Relaxed crystal structures

Nd2Ti2O5S2 (I4/mmm), relaxed in r2SCAN:
{"group": "I4/mmm", "cell": {"a": 3.847, "c": 23.308}, "sites": [["Nd", "4e", 0, 0, 0.3349], ["Ti", "4e", 0, 0, 0.0769], ["O", "2a", 0, 0, 0], ["O", "8g", 0, 0.5, 0.0958], ["S", "4e", 0, 0, 0.2032]]}

NaNdTi2O6 (Pmn21), relaxed in r2SCAN:
{"group": "Pmn2_1", "cell": {"a": 7.666, "b": 5.489, "c": 5.401}, "sites": [["Nd", "2a", 0, 0.7974, 0.993], ["Na", "2a", 0, 0.2737, 0.5039], ["Ti", "4b", 0.2524, 0.7395, 0.4922], ["O", "2a", 0, 0.2369, 0.0729], ["O", "2a", 0, 0.7355, 0.4348], ["O", "4b", 0.2159, 0.0343, 0.7291], ["O", "4b", 0.2875, 0.4593, 0.2989]]}

Nd2TiO5 (Pnma), relaxed in r2SCAN:
{"group": "Pnma", "cell": {"a": 10.756, "b": 3.842, "c": 11.485}, "sites": [["Nd", "4c", 0.1055, 0.25, 0.2198], ["Nd", "4c", 0.1379, 0.25, 0.556], ["Ti", "4c", 0.1828, 0.25, 0.8757], ["O", "4c", 0.4912, 0.25, 0.1039], ["O", "4c", 0.223, 0.25, 0.0355], ["O", "4c", 0.2667, 0.25, 0.7299], ["O", "4c", 0.5223, 0.25, 0.659], ["O", "4c", 0.2644, 0.25, 0.3784]]}

Nd2TiO3S2 (Immm), relaxed in r2SCAN:
{"group": "Immm", "cell": {"a": 3.88, "b": 3.79, "c": 18.09}, "sites": [["Nd", "4j", 0.5, 0, 0.1797], ["Ti", "2a", 0, 0, 0], ["O", "2b", 0, 0.5, 0.5], ["O", "4i", 0, 0, 0.2478], ["S", "4j", 0.5, 0, 0.4071]]}

Nd2TiS5 (Pbam), relaxed in r2SCAN:
{"group": "Pbam", "cell": {"a": 11.207, "b": 7.959, "c": 3.804}, "sites": [["Nd", "4h", 0.3233, 0.0549, 0.5], ["Ti", "2a", 0, 0, 0], ["S", "2c", 0, 0.5, 0], ["S", "4h", 0.0747, 0.1685, 0.5], ["S", "4g", 0.308, 0.3465, 0]]}

Nd2TiO2S3 (C2/m), relaxed in r2SCAN:
{"group": "C2/m", "cell": {"a": 11.067, "b": 3.706, "c": 8.877, "beta": 119.52}, "sites": [["Nd", "4i", 0.3561, 0, 0.2285], ["Ti", "2a", 0, 0, 0], ["O", "4i", 0.8605, 0, 0.0628], ["S", "4i", 0.6246, 0, 0.2135], ["S", "2c", 0, 0, 0.5]]}

Nd2TiO2Se3 (C2/m), relaxed in r2SCAN:
{"group": "C2/m", "cell": {"a": 11.323, "b": 3.81, "c": 9.083, "beta": 119.72}, "sites": [["Nd", "4i", 0.3556, 0, 0.218], ["Ti", "2a", 0, 0, 0], ["O", "4i", 0.8611, 0, 0.06], ["Se", "4i", 0.6302, 0, 0.2237], ["Se", "2c", 0, 0, 0.5]]}

Nd2TiO2Se3 (Cmcm), relaxed in r2SCAN:
{"group": "Cmcm", "cell": {"a": 3.805, "b": 11.314, "c": 15.804}, "sites": [["Nd", "8f", 0, 0.2686, 0.1089], ["Ti", "4a", 0, 0, 0], ["O", "8f", 0, 0.8373, 0.0301], ["Se", "8f", 0, 0.5412, 0.1119], ["Se", "4c", 0, 0.8041, 0.25]]}

Nd2TiO2Se3 (C2221), relaxed in r2SCAN:
{"group": "C222_1", "cell": {"a": 3.818, "b": 11.31, "c": 15.767}, "sites": [["Nd", "8c", 0.001, 0.2685, 0.1088], ["Ti", "4a", 0.0491, 0, 0], ["O", "8c", 0.0008, 0.8379, 0.0299], ["Se", "8c", -0.0075, 0.5415, 0.1131], ["Se", "4b", 0, 0.8048, 0.25]]}

Nd2TiO2Se3 (C2221), relaxed in r2SCANh:
{"group": "C222_1", "cell": {"a": 3.815, "b": 11.301, "c": 15.735}, "sites": [["Nd", "8c", 0.0009, 0.2689, 0.1088], ["Ti", "4a", 0.049, 0, 0], ["O", "8c", 0.0008, 0.8384, 0.0296], ["Se", "8c", -0.0094, 0.5415, 0.113], ["Se", "4b", 0, 0.805, 0.25]]}

Nd4Ti4O9Se5 (P4/mmm), relaxed in r2SCAN:
{"group": "P4/mmm", "cell": {"a": 3.887, "c": 25.267}, "sites": [["Nd", "2h", 0.5, 0.5, 0.1504], ["Nd", "2g", 0, 0, 0.3283], ["Ti", "2g", 0, 0, 0.071], ["Ti", "2h", 0.5, 0.5, 0.406], ["O", "1a", 0, 0, 0], ["O", "4i", 0, 0.5, 0.0875], ["O", "4i", 0, 0.5, 0.3904], ["Se", "2g", 0, 0, 0.193], ["Se", "2h", 0.5, 0.5, 0.2855], ["Se", "1d", 0.5, 0.5, 0.5]]}

Nd4Ti4O9Se5 (Amm2), relaxed in r2SCAN:
{"group": "Amm2", "cell": {"a": 25.244, "b": 5.501, "c": 5.502}, "sites": [["Nd", "4c", 0.1506, 0, 0.5004], ["Nd", "4c", 0.3282, 0, 0], ["Ti", "4c", 0.071, 0, 0.0109], ["Ti", "4c", 0.406, 0, 0.5065], ["O", "2a", 0, 0, 1.0037], ["O", "8f", 0.0877, 0.249, 0.2471], ["O", "8f", 0.3904, 0.2506, 0.2479], ["Se", "4c", 0.1931, 0, -0.0002], ["Se", "4c", 0.2855, 0, 0.4996], ["Se", "2b", 0.5, 0, 0.4984]]}

Nd8Ti8O19Se9 (Pm), relaxed in r2SCAN:
{"group": "Pm", "cell": {"a": 7.768, "b": 24.823, "c": 3.883, "beta": 90.02}, "sites": [["Nd", "2c", 0, 0.1547, 0.5], ["Nd", "2c", 0.5002, 0.1521, 0.5001], ["Nd", "2c", 0.2404, 0.3343, -0.0004], ["Nd", "2c", 0.7587, 0.337, 0], ["Ti", "2c", 0.2442, 0.0722, 0.0083], ["Ti", "2c", 0.7469, 0.0722, 0.0088], ["Ti", "2c", -0.0085, 0.426, 0.5234], ["Ti", "2c", 0.4855, 0.4073, 0.4982], ["O", "1a", 0.2443, 0, 0.003], ["O", "1a", 0.7528, 0, 0.0028], ["O", "2c", 1.002, 0.0903, 0.998], ["O", "2c", 0.5019, 0.0883, 0.9982], ["O", "2c", 0.2502, 0.0893, 0.4967], ["O", "2c", 0.7521, 0.0892, 0.4965], ["O", "2c", 0.243, 0.3987, 0.4979], ["O", "2c", 0.765, 0.399, 0.4986], ["O", "2c", 1.0037, 0.4049, 0.9947], ["O", "2c", 0.4987, 0.3947, 0.9996], ["O", "1b", 0.9906, 0.5, 0.5184], ["Se", "2c", 0.2535, 0.1971, -0.0003], ["Se", "2c", 0.7472, 0.1968, -0.0004], ["Se", "2c", -0.0011, 0.2879, 0.4994], ["Se", "2c", 0.5012, 0.2942, 0.4999], ["Se", "1b", 0.519, 0.5, 0.502]]}

Nd8Ti8O19Se9 (P4/mmm), relaxed in r2SCAN:
{"group": "P4/mmm", "cell": {"a": 3.881, "c": 49.535}, "sites": [["Nd", "2h", 0.5, 0.5, 0.0877], ["Nd", "2g", 0, 0, 0.1787], ["Nd", "2g", 0, 0, 0.3325], ["Nd", "2h", 0.5, 0.5, 0.4231], ["Ti", "2g", 0, 0, 0.0479], ["Ti", "2h", 0.5, 0.5, 0.2194], ["Ti", "2h", 0.5, 0.5, 0.2918], ["Ti", "2g", 0, 0, 0.4638], ["O", "4i", 0, 0.5, 0.0559], ["O", "4i", 0, 0.5, 0.2108], ["O", "4i", 0, 0.5, 0.3003], ["O", "4i", 0, 0.5, 0.4553], ["O", "2h", 0.5, 0.5, 0.2556], ["O", "1b", 0, 0, 0.5], ["Se", "1a", 0, 0, 0], ["Se", "2g", 0, 0, 0.1096], ["Se", "2h", 0.5, 0.5, 0.1569], ["Se", "2h", 0.5, 0.5, 0.3542], ["Se", "2g", 0, 0, 0.4013]]}

Nd8Ti8O19Se9 (C2/m), relaxed in r2SCAN:
{"group": "C2/m", "cell": {"a": 27.556, "b": 3.87, "c": 15.529, "beta": 114.83}, "sites": [["Nd", "4i", 0.6608, 0, 0.2521], ["Nd", "4i", 0.6651, 0, 0.9949], ["Nd", "4i", 0.6526, 0, 0.4908], ["Nd", "4i", 0.6529, 0, 0.7401], ["Ti", "4i", 0.0923, 0, 0.0646], ["Ti", "4i", 0.0721, 0, 0.2989], ["Ti", "4i", 0.0728, 0, 0.8059], ["Ti", "4i", 0.0718, 0, 0.5514], ["O", "4i", 0.6045, 0, 0.0789], ["O", "4i", 0.5901, 0, 0.3199], ["O", "4i", 0.5927, 0, 0.8226], ["O", "4i", 0.5891, 0, 0.5697], ["O", "4i", 0.0976, 0, 0.2042], ["O", "4i", 0.102, 0, 0.9491], ["O", "4i", 0.0885, 0, 0.4443], ["O", "4i", 0.0899, 0, 0.6974], ["O", "4i", -0.0007, 0, 0.2416], ["O", "2c", 0, 0, 0.5], ["Se", "2a", 0, 0, 0], ["Se", "4i", 0.2037, 0, 0.1567], ["Se", "4i", 0.2015, 0, 0.4075], ["Se", "4i", 0.205, 0, 0.8975], ["Se", "4i", 0.1975, 0, 0.6482]]}
